Relaxed crystal structures

Cu2PdGeO5 (P63/mmc), relaxed in r2SCAN:
{"group": "P6_3/mmc", "cell": {"a": 3.153, "c": 22.94}, "sites": [["Cu", "4f", "1/3", "2/3", 0.6245], ["Pd", "2a", 0, 0, 0], ["Ge", "2c", "1/3", "2/3", 0.25], ["O", "2d", "1/3", "2/3", 0.75], ["O", "4e", 0, 0, 0.0849], ["O", "4f", "1/3", "2/3", 0.1717]]}

Cu2PdGeO5 (Pmma), relaxed in r2SCAN:
{"group": "Pmma", "cell": {"a": 6.117, "b": 2.934, "c": 12.883}, "sites": [["Pd", "2e", 0.25, 0, 0.0017], ["Cu", "4j", 0.0022, 0.5, 0.2025], ["Ge", "2e", 0.25, 0, 0.3835], ["O", "4i", -0.0062, 0, 0.1045], ["O", "4i", 0.0203, 0, 0.3002], ["O", "2f", 0.25, 0.5, 0.4586]]}

Cu2PdGeO5 (P2/m), relaxed in r2SCAN:
{"group": "P2/m", "cell": {"a": 6.029, "b": 2.889, "c": 11.014, "beta": 94.41}, "sites": [["Ge", "1a", 0, 0, 0], ["Ge", "1e", 0.5, 0.5, 0], ["Cu", "1f", 0, 0.5, 0.5], ["Cu", "1g", 0.5, 0, 0.5], ["Cu", "2n", 0.1992, 0.5, 0.2571], ["Pd", "2m", 0.6969, 0, 0.2662], ["O", "2n", 0.1954, 0.5, 0.0113], ["O", "2m", 1.0059, 0, 0.1823], ["O", "2m", 0.5258, 0, 0.1073], ["O", "2m", 0.3881, 0, 0.3319], ["O", "2m", 0.803, 0, 0.4445]]}

Cu2PdGeO5 (P2/m), relaxed in r2SCAN:
{"group": "P2/m", "cell": {"a": 4.204, "b": 24.135, "c": 4.209, "beta": 91.07}, "sites": [["Cu", "1a", 0, 0, 0], ["Cu", "1g", 0.5, 0, 0.5], ["O", "4o", 0.2326, 0.0526, 0.2676], ["Ge", "2k", 0, 0.0971, 0.5], ["O", "4o", 0.2434, 0.1403, 0.7438], ["Pd", "2i", 0, 0.1974, 0], ["Pd", "2l", 0.5, 0.1974, 0.5], ["O", "4o", 0.2475, 0.2537, 0.747], ["Cu", "2k", 0, 0.3064, 0.5], ["Cu", "2j", 0.5, 0.3057, 0], ["O", "4o", 0.2326, 0.358, 0.7687], ["Ge", "2i", 0, 0.4031, 0], ["O", "4o", 0.2362, 0.4481, 0.2363], ["Cu", "1f", 0, 0.5, 0.5], ["Cu", "1e", 0.5, 0.5, 0]]}

Cu2PdGeO5 (P2/m), relaxed in r2SCAN:
{"group": "P2/m", "cell": {"a": 6.205, "b": 2.857, "c": 10.842, "beta": 96.49}, "sites": [["Ge", "1a", 0, 0, 0], ["Ge", "1e", 0.5, 0.5, 0], ["Pd", "1c", 0, 0, 0.5], ["Pd", "1g", 0.5, 0, 0.5], ["Cu", "2n", 0.1344, 0.5, 0.2665], ["Cu", "2n", 0.6674, 0.5, 0.2537], ["O", "2n", 0.2018, 0.5, 0.0113], ["O", "2m", 0.004, 0, 0.1714], ["O", "2m", 0.5354, 0, 0.1203], ["O", "2m", 0.2281, 0, 0.3791], ["O", "2m", 0.721, 0, 0.3739]]}

Cu2PdGeO5 (P2/m), relaxed in r2SCAN:
{"group": "P2/m", "cell": {"a": 6.138, "b": 2.899, "c": 43.036, "beta": 89.71}, "sites": [["Ge", "2m", 0.7376, 0, 0.1104], ["Ge", "2n", 0.2422, 0.5, 0.1068], ["Ge", "2m", 0.2467, 0, 0.0349], ["Ge", "2n", 0.7474, 0.5, 0.0371], ["Pd", "2m", 0.3932, 0, 0.1751], ["Cu", "2m", 0.1561, 0, 0.2343], ["Pd", "2m", 0.9028, 0, 0.2928], ["Pd", "2m", 0.6427, 0, 0.353], ["Cu", "2m", 0.3866, 0, 0.4114], ["Pd", "2m", 0.1304, 0, 0.4699], ["Cu", "2n", 0.903, 0.5, 0.1736], ["Cu", "2n", 0.6581, 0.5, 0.2335], ["Cu", "2n", 0.4011, 0.5, 0.2925], ["Cu", "2n", 0.1451, 0.5, 0.353], ["Cu", "2n", 0.8866, 0.5, 0.4114], ["Cu", "2n", 0.6281, 0.5, 0.4698], ["O", "2n", 0.9348, 0.5, 0.1114], ["O", "2n", 0.5471, 0.5, 0.1079], ["O", "2m", 0.2464, 0, 0.1341], ["O", "2m", 0.7509, 0, 0.0654], ["O", "2m", 0.2352, 0, 0.0788], ["O", "2n", 0.4419, 0.5, 0.0364], ["O", "2n", 0.0523, 0.5, 0.0349], ["O", "2m", 0.745, 0, 0.0088], ["O", "2m", 0.7188, 0, 0.156], ["O", "2m", 0.081, 0, 0.1911], ["O", "2m", 0.8457, 0, 0.2468], ["O", "2m", 0.4698, 0, 0.2207], ["O", "2m", 0.5837, 0, 0.3064], ["O", "2m", 0.2183, 0, 0.2784], ["O", "2m", 0.328, 0, 0.367], ["O", "2m", 0.962, 0, 0.3394], ["O", "2m", 0.0773, 0, 0.4236], ["O", "2m", 0.6959, 0, 0.3993], ["O", "2m", 0.8113, 0, 0.4835], ["O", "2m", 0.4452, 0, 0.4559]]}

Cu2PdGeO5 (P-1), relaxed in r2SCAN:
{"group": "P-1", "cell": {"a": 6.755, "b": 5.781, "c": 21.742, "alpha": 90.19, "beta": 96.01, "gamma": 115.26}, "sites": [["Ge", "2i", 0.7755, 0.1387, 0.0765], ["Ge", "2i", 0.7751, 0.6382, 0.0751], ["Ge", "2i", 0.2754, 0.137, 0.0693], ["Ge", "2i", 0.2768, 0.6409, 0.0692], ["Pd", "2i", 0.9895, 0.9955, 0.2056], ["Pd", "2i", 0.4853, 0.4928, 0.2053], ["Pd", "2i", 0.3047, 0.9011, 0.3245], ["Pd", "2i", 0.0999, 0.3002, 0.4415], ["Cu", "2i", 0.9931, 0.4966, 0.2018], ["Cu", "2i", 0.4894, 0.9985, 0.203], ["Cu", "2i", 0.3022, 0.4035, 0.3253], ["Cu", "2i", 0.1045, 0.8025, 0.4417], ["Cu", "2i", 0.8069, 0.9005, 0.3202], ["Cu", "2i", 0.8047, 0.4031, 0.3217], ["Cu", "2i", 0.6015, 0.8007, 0.4419], ["Cu", "2i", 0.6029, 0.306, 0.4415], ["O", "2i", 0.2404, 0.3713, 0.0126], ["O", "2i", 0.2407, 0.8698, 0.0121], ["O", "2i", 0.9728, 0.9864, 0.0782], ["O", "2i", 0.9746, 0.4892, 0.0804], ["O", "2i", 0.5815, 0.2922, 0.0697], ["O", "2i", 0.5824, 0.7914, 0.0702], ["O", "2i", 0.3051, 0.4043, 0.1234], ["O", "2i", 0.3124, 0.9077, 0.1243], ["O", "2i", 0.7852, 0.1499, 0.1666], ["O", "2i", 0.7863, 0.639, 0.1669], ["O", "2i", 0.192, 0.3556, 0.239], ["O", "2i", 0.1939, 0.8386, 0.2352], ["O", "2i", 0.0011, 0.249, 0.3496], ["O", "2i", 0.0016, 0.7493, 0.3536], ["O", "2i", 0.607, 0.052, 0.2905], ["O", "2i", 0.6025, 0.5502, 0.2963], ["O", "2i", 0.7973, 0.1519, 0.4699], ["O", "2i", 0.8055, 0.6547, 0.4662], ["O", "2i", 0.4035, 0.9561, 0.4167], ["O", "2i", 0.4046, 0.4538, 0.4125]]}

Cu2PdGeO5 (P2/m), relaxed in r2SCAN:
{"group": "P2/m", "cell": {"a": 6.113, "b": 2.896, "c": 21.818, "beta": 97.16}, "sites": [["Cu", "2m", 0.0124, 0, 0.3009], ["Cu", "2m", 0.2067, 0, 0.1826], ["Cu", "2m", 0.4019, 0, 0.0598], ["Cu", "2n", 0.4862, 0.5, 0.7001], ["Pd", "2n", 0.0979, 0.5, 0.9397], ["Pd", "2n", 0.2955, 0.5, 0.8196], ["Ge", "2m", 0.2753, 0, 0.5682], ["Ge", "2n", 0.2257, 0.5, 0.4237], ["O", "2m", 0.0248, 0, 0.4185], ["O", "2m", 0.4191, 0, 0.4321], ["O", "2n", 0.0122, 0.5, 0.1521], ["O", "2n", 0.1826, 0.5, 0.7308], ["O", "2n", 0.2065, 0.5, 0.0318], ["O", "2n", 0.2167, 0.5, 0.3344], ["O", "2n", 0.2344, 0.5, 0.5117], ["O", "2n", 0.3137, 0.5, 0.6227], ["O", "2n", 0.4019, 0.5, 0.213], ["O", "2n", 0.4037, 0.5, 0.9123]]}

Cu2PdGeO5 (P21), relaxed in r2SCAN:
{"group": "P2_1", "cell": {"a": 6.097, "b": 5.811, "c": 21.675, "beta": 96.54}, "sites": [["Ge", "2a", 0.7713, 0.2498, 0.0768], ["Ge", "2a", 0.7717, 0.75, 0.0769], ["Ge", "2a", 0.2724, 0.0004, 0.0683], ["Ge", "2a", 0.2728, 0.5, 0.0683], ["Pd", "2a", 0.2858, 0.7549, 0.3209], ["Pd", "2a", 0.0969, 0.2599, 0.4389], ["Pd", "2a", 0.7881, 0.0083, 0.3187], ["Pd", "2a", 0.5963, 0.5109, 0.4399], ["Cu", "2a", 0.9791, 0.0019, 0.2015], ["Cu", "2a", 0.9806, 0.4963, 0.1999], ["Cu", "2a", 0.4737, 0.2533, 0.2016], ["Cu", "2a", 0.4771, 0.7534, 0.2005], ["Cu", "2a", 0.2915, 0.2564, 0.3186], ["Cu", "2a", 0.0952, 0.7617, 0.4409], ["Cu", "2a", 0.7859, 0.5075, 0.3207], ["Cu", "2a", 0.596, 0.011, 0.4397], ["O", "2a", 0.2337, 0.25, 0.0116], ["O", "2a", 0.2336, 0.75, 0.0116], ["O", "2a", 0.9722, 0.0001, 0.082], ["O", "2a", 0.9725, 0.4999, 0.0821], ["O", "2a", 0.5784, -0.0001, 0.0682], ["O", "2a", 0.5784, 0.5, 0.0681], ["O", "2a", 0.3094, 0.2503, 0.1231], ["O", "2a", 0.3094, 0.7505, 0.1228], ["O", "2a", 0.7747, 0.2498, 0.1666], ["O", "2a", 0.7769, 0.7483, 0.1666], ["O", "2a", 0.1773, 0.2499, 0.2332], ["O", "2a", 0.1749, 0.7466, 0.2311], ["O", "2a", 0.994, 0.2658, 0.3473], ["O", "2a", 0.9869, 0.7504, 0.3525], ["O", "2a", 0.5845, 0.2675, 0.2874], ["O", "2a", 0.5859, 0.7496, 0.287], ["O", "2a", 0.7986, 0.253, 0.4708], ["O", "2a", 0.8018, 0.7682, 0.4692], ["O", "2a", 0.3957, 0.2536, 0.4071], ["O", "2a", 0.389, 0.7685, 0.4126]]}

Cu2PdGeO5 (P-1), relaxed in r2SCAN+U:
{"group": "P-1", "cell": {"a": 6.76, "b": 5.816, "c": 21.688, "alpha": 89.85, "beta": 95.82, "gamma": 115.58}, "sites": [["Ge", "2i", 0.7705, 0.1345, 0.0766], ["Ge", "2i", 0.7705, 0.6347, 0.0772], ["Ge", "2i", 0.2716, 0.1355, 0.0682], ["Ge", "2i", 0.2719, 0.6347, 0.068], ["Pd", "2i", 0.2874, 0.8903, 0.3207], ["Pd", "2i", 0.0966, 0.2974, 0.4396], ["Pd", "2i", 0.7889, 0.8918, 0.3188], ["Pd", "2i", 0.5965, 0.2975, 0.4399], ["Cu", "2i", 0.977, 0.9896, 0.2012], ["Cu", "2i", 0.983, 0.4882, 0.199], ["Cu", "2i", 0.4738, 0.4848, 0.2016], ["Cu", "2i", 0.4755, 0.9858, 0.2001], ["Cu", "2i", 0.29, 0.3932, 0.3188], ["Cu", "2i", 0.096, 0.7978, 0.4403], ["Cu", "2i", 0.7852, 0.3903, 0.3212], ["Cu", "2i", 0.596, 0.7967, 0.4399], ["O", "2i", 0.2332, 0.3664, 0.0114], ["O", "2i", 0.2332, 0.8663, 0.0115], ["O", "2i", 0.9715, 0.9853, 0.0821], ["O", "2i", 0.9716, 0.4849, 0.0822], ["O", "2i", 0.5775, 0.288, 0.0679], ["O", "2i", 0.5777, 0.7882, 0.068], ["O", "2i", 0.3087, 0.4034, 0.1228], ["O", "2i", 0.3077, 0.9022, 0.1225], ["O", "2i", 0.7734, 0.1361, 0.1661], ["O", "2i", 0.7747, 0.635, 0.1664], ["O", "2i", 0.1771, 0.338, 0.233], ["O", "2i", 0.1764, 0.8382, 0.2311], ["O", "2i", -0.007, 0.252, 0.3482], ["O", "2i", -0.0116, 0.7347, 0.3519], ["O", "2i", 0.5871, 0.0482, 0.2867], ["O", "2i", 0.5845, 0.5311, 0.2881], ["O", "2i", 0.798, 0.141, 0.4715], ["O", "2i", 0.8023, 0.658, 0.4684], ["O", "2i", 0.3903, 0.9368, 0.4124], ["O", "2i", 0.3952, 0.4533, 0.4074]]}

Cu2PdGeO5 (Cmc21), relaxed in r2SCAN:
{"group": "Cmc2_1", "cell": {"a": 5.835, "b": 43.251, "c": 6.026}, "sites": [["Cu", "4a", 0, 0.0333, 0], ["Cu", "4a", 0, 0.1493, 0.4536], ["Cu", "4a", 0, 0.3499, 0.9559], ["Cu", "4a", 0, 0.4106, 0.7163], ["Cu", "8b", 0.2522, 0.091, 0.719], ["Cu", "8b", 0.2507, 0.15, 0.9488], ["Pd", "4a", 0, 0.0906, 0.2205], ["Pd", "4a", 0, 0.4669, 0.4962], ["Pd", "8b", 0.2477, 0.0286, 0.507], ["Ge", "4a", 0, 0.2157, 0.794], ["Ge", "4a", 0, 0.2842, 0.2943], ["Ge", "8b", 0.2499, 0.2119, 0.2883], ["O", "4a", 0, 0.2113, 0.4877], ["O", "4a", 0, 0.2142, 0.0984], ["O", "4a", 0, 0.2858, 0.5986], ["O", "4a", 0, 0.2888, 0.9878], ["O", "8b", 0.2409, 0.0487, 0.8067], ["O", "8b", 0.2424, 0.0143, 0.1696], ["O", "8b", 0.2429, 0.3929, 0.5279], ["O", "8b", 0.244, 0.4257, 0.9117], ["O", "8b", 0.2501, 0.1882, 0.801], ["O", "8b", 0.25, 0.244, 0.7919], ["O", "8b", 0.25, 0.3327, 0.7665], ["O", "8b", 0.2486, 0.3672, 0.1366]]}
